Relaxed structures from a DFT study of the aqueous equilibrium [In(H2O)6]³⁺ + H2NSO3⁻ ⇌ [In(H2NSO3)(H2O)5]²⁺ + H2O; ligand, in any protonation state: sulfamate

They can include metastable forms and fragments. Learned potentials proposed many of the starting structures.

A dissolved species (12 H, 1 In, 1 N, 8 O and 1 S atoms, charge +2, singlet), relaxed in B3LYP-D4 in a continuum of water:
23
pbc="F F F"
In -0.438 -0.318 0.252
O 2.973 2.706 -0.81
S 1.853 1.868 -1.164
N 1.304 1.147 0.335
O 0.668 2.585 -1.613
O 2.188 0.7 -1.966
H 2.1 0.655 0.766
H 1.044 1.903 0.983
O -2.132 -1.712 0.086
O -1.512 1.041 -1.107
O 0.509 -1.634 1.754
O -1.455 0.703 1.916
O 0.461 -1.366 -1.468
H -1.934 -2.555 -0.362
H -2.568 -1.943 0.925
H -1.931 0.599 -1.867
H -0.894 1.72 -1.476
H 1.469 -1.759 1.644
H 0.123 -2.527 1.802
H -2.355 1.02 1.718
H -1.518 0.193 2.743
H 0.865 -2.223 -1.244
H 1.18 -0.804 -1.847

A dissolved species (14 H, 1 In, 1 N, 9 O and 1 S atoms, charge +2, singlet), relaxed in B3LYP-D4 in a continuum of water:
26
pbc="F F F"
In -0.051 -0.497 -0.054
O -0.725 2.846 1.176
S 0.442 2.944 0.311
N 1.157 1.349 0.45
O 1.46 3.86 0.768
O 0.132 3.027 -1.109
H 1.472 1.227 1.422
H 2.005 1.331 -0.134
O -2.02 0.506 0.588
O 1.748 -1.651 0.842
O -0.421 -0.839 2.181
O -1.33 -2.22 -0.507
O 1.223 -1.181 -1.807
O -0.73 0.582 -1.983
H -2.688 0.586 -0.113
H -1.82 1.427 0.878
H 2.585 -1.556 0.356
H 1.598 -2.61 0.913
H -1.362 -0.884 2.418
H 0.01 -1.6 2.605
H -0.869 -2.988 -0.889
H -1.842 -2.557 0.251
H 0.784 -1.006 -2.657
H 1.493 -2.115 -1.816
H -1.67 0.47 -2.202
H -0.58 1.551 -1.886

A dissolved species (12 H, 1 In, 1 N, 8 O and 1 S atoms, charge +2, singlet), relaxed in B3LYP-D4 in a continuum of water:
23
pbc="F F F"
In -0.058 -0.395 0.461
O -0.339 2.625 -1.46
S 0.295 1.64 -2.326
N -0.371 0.133 -1.731
O 1.72 1.46 -2.086
O -0.085 1.719 -3.716
H 0.02 -0.638 -2.291
H -1.385 0.134 -1.909
O 2.093 0.027 0.207
O -0.439 1.684 1.091
O 0.359 -2.496 -0.048
O -2.165 -0.998 0.704
O 0.235 -0.855 2.592
H 1.263 -2.801 0.145
H -1.277 1.802 1.573
H -2.81 -0.442 0.231
H -0.245 -3.152 0.346
H 2.514 0.466 0.967
H -2.467 -1.034 1.63
H 0.79 -1.634 2.778
H 0.599 -0.126 3.126
H 2.237 0.612 -0.577
H -0.484 2.267 0.293

A dissolved species (12 H, 1 In, 1 N, 8 O and 1 S atoms, charge +2, singlet), relaxed in B3LYP-D4 in a continuum of water:
23
pbc="F F F"
In 0.06 -0.427 0.415
O -0.527 2.743 -1.169
S 0.048 1.874 -2.187
N -0.495 0.288 -1.677
O 1.497 1.744 -2.113
O -0.479 2.061 -3.517
H -0.142 -0.406 -2.35
H -1.522 0.263 -1.745
O 2.103 0.345 0.131
O -0.57 1.511 1.266
O 0.787 -2.362 -0.339
O -1.906 -1.387 0.703
O 0.655 -1.011 2.453
H 1.715 -2.564 -0.123
H -1.431 1.49 1.718
H -2.671 -0.885 0.367
H 0.265 -3.138 -0.068
H 2.457 0.84 0.891
H -2.111 -1.603 1.631
H 0.198 -0.539 3.171
H 0.575 -1.96 2.656
H 2.144 0.95 -0.65
H -0.648 2.173 0.536

A dissolved species with 12 outer waters (36 H, 1 In, 1 N, 20 O and 1 S atoms, charge +2, singlet), relaxed in B3LYP-D4 in a continuum of water:
59
pbc="F F F"
In 0.055 -0.277 -0.321
O -1.067 2.731 -1.919
S 0.094 2.244 -2.671
N 0.05 0.545 -2.448
O 1.364 2.621 -2.066
O 0.002 2.475 -4.097
H 0.919 0.153 -2.873
H -0.742 0.124 -2.987
O 2.03 0.694 -0.129
O -0.816 1.545 0.538
O 1.162 -2.046 -1.114
O -1.898 -1.258 -0.539
O 0.217 -1.217 1.653
H 1.635 -2.51 -0.376
H -1.495 1.413 1.26
H -2.606 -0.782 -1.071
H 0.522 -2.677 -1.544
H 2.253 0.963 0.817
H -2.285 -1.461 0.356
H 0.308 -0.586 2.422
H 0.987 -1.852 1.666
H 2.043 1.506 -0.678
H -1.183 2.124 -0.165
O 3.765 3.638 2.834
H 3.158 4.39 2.737
H 4.136 3.739 3.725
O -2.534 -1.67 2.023
H -3.029 -2.417 2.395
H -1.587 -1.849 2.189
O -3.756 -0.174 -2.052
H -4.652 -0.527 -1.945
H -3.846 0.814 -2.134
O 0.213 0.589 3.617
H -0.713 0.877 3.442
H 0.223 0.253 4.526
O -2.332 1.001 2.626
H -2.625 0.067 2.509
H -3.108 1.509 2.908
O 2.61 1.207 2.365
H 2.995 2.093 2.575
H 1.781 1.118 2.885
O 4.178 -1.036 2.032
H 3.66 -0.223 2.248
H 4.652 -1.264 2.846
O 2.453 -0.798 -3.316
H 3.246 -0.292 -3.084
H 2.274 -1.36 -2.535
O 2.312 -2.788 1.222
H 3.071 -2.219 1.531
H 2.438 -3.665 1.613
O -3.788 2.487 -2.392
H -2.83 2.657 -2.263
H -4.231 3.002 -1.7
O -1.872 -0.969 -3.936
H -2.653 -0.753 -3.381
H -1.555 -1.822 -3.58
O -0.927 -3.195 -2.302
H -1.188 -4.128 -2.317
H -1.488 -2.763 -1.624

A dissolved species with 12 outer waters (38 H, 1 In, 1 N, 21 O and 1 S atoms, charge +2, singlet), relaxed in B3LYP-D4 in a continuum of water:
62
pbc="F F F"
In -0.246 0.656 -0.779
O -1.29 4.135 -1.718
S -0.132 3.715 -2.502
N 0.68 2.619 -1.454
O 0.814 4.777 -2.779
O -0.473 2.899 -3.662
H 0.883 3.115 -0.56
H 1.582 2.356 -1.906
O -2.193 1.882 -0.454
O 1.797 0.43 0.187
O -0.483 1.131 1.443
O -1.094 -1.29 -0.32
O 1.065 -0.506 -2.337
O -1.377 0.443 -2.812
H -2.951 1.46 -0.925
H -2.078 2.77 -0.861
H 2.541 -0.056 -0.264
H 1.75 0.061 1.097
H -1.413 1.031 1.777
H 0.067 0.553 2.024
H -1.092 -1.923 -1.103
H -2.036 -1.267 0.034
H 0.461 -0.692 -3.076
H 1.395 -1.384 -2.033
H -2.342 0.339 -2.641
H -1.26 1.284 -3.308
O -0.862 -3.017 -2.297
H -1.329 -3.853 -2.145
H 0.081 -3.213 -2.123
O -3.567 -1.133 0.579
H -3.439 -0.553 1.374
H -3.987 -1.947 0.895
O 0.709 3.684 1.218
H 1.547 3.698 1.705
H 0.279 2.841 1.479
O 0.731 -2.828 1.128
H 0.338 -3.628 1.509
H -0.017 -2.332 0.723
O -3.916 0.24 -1.767
H -4.817 0.417 -2.074
H -3.989 -0.344 -0.976
O 1.151 -0.627 2.709
H 1.116 -1.526 2.303
H 1.924 -0.596 3.326
O -1.187 -0.805 4.317
H -0.344 -0.785 3.809
H -1.375 -1.746 4.457
O 1.88 -2.961 -1.356
H 1.564 -3.082 -0.426
H 2.308 -3.788 -1.624
O 3.822 -0.976 -0.878
H 4.46 -1.205 -0.186
H 3.316 -1.801 -1.047
O -2.833 0.484 2.602
H -2.339 -0.005 3.313
H -3.4 1.13 3.05
O 3.227 -0.414 4.453
H 4.105 -0.453 4.041
H 3.244 -1.11 5.129
O 2.883 1.553 -2.96
H 2.416 0.701 -2.832
H 3.729 1.443 -2.5
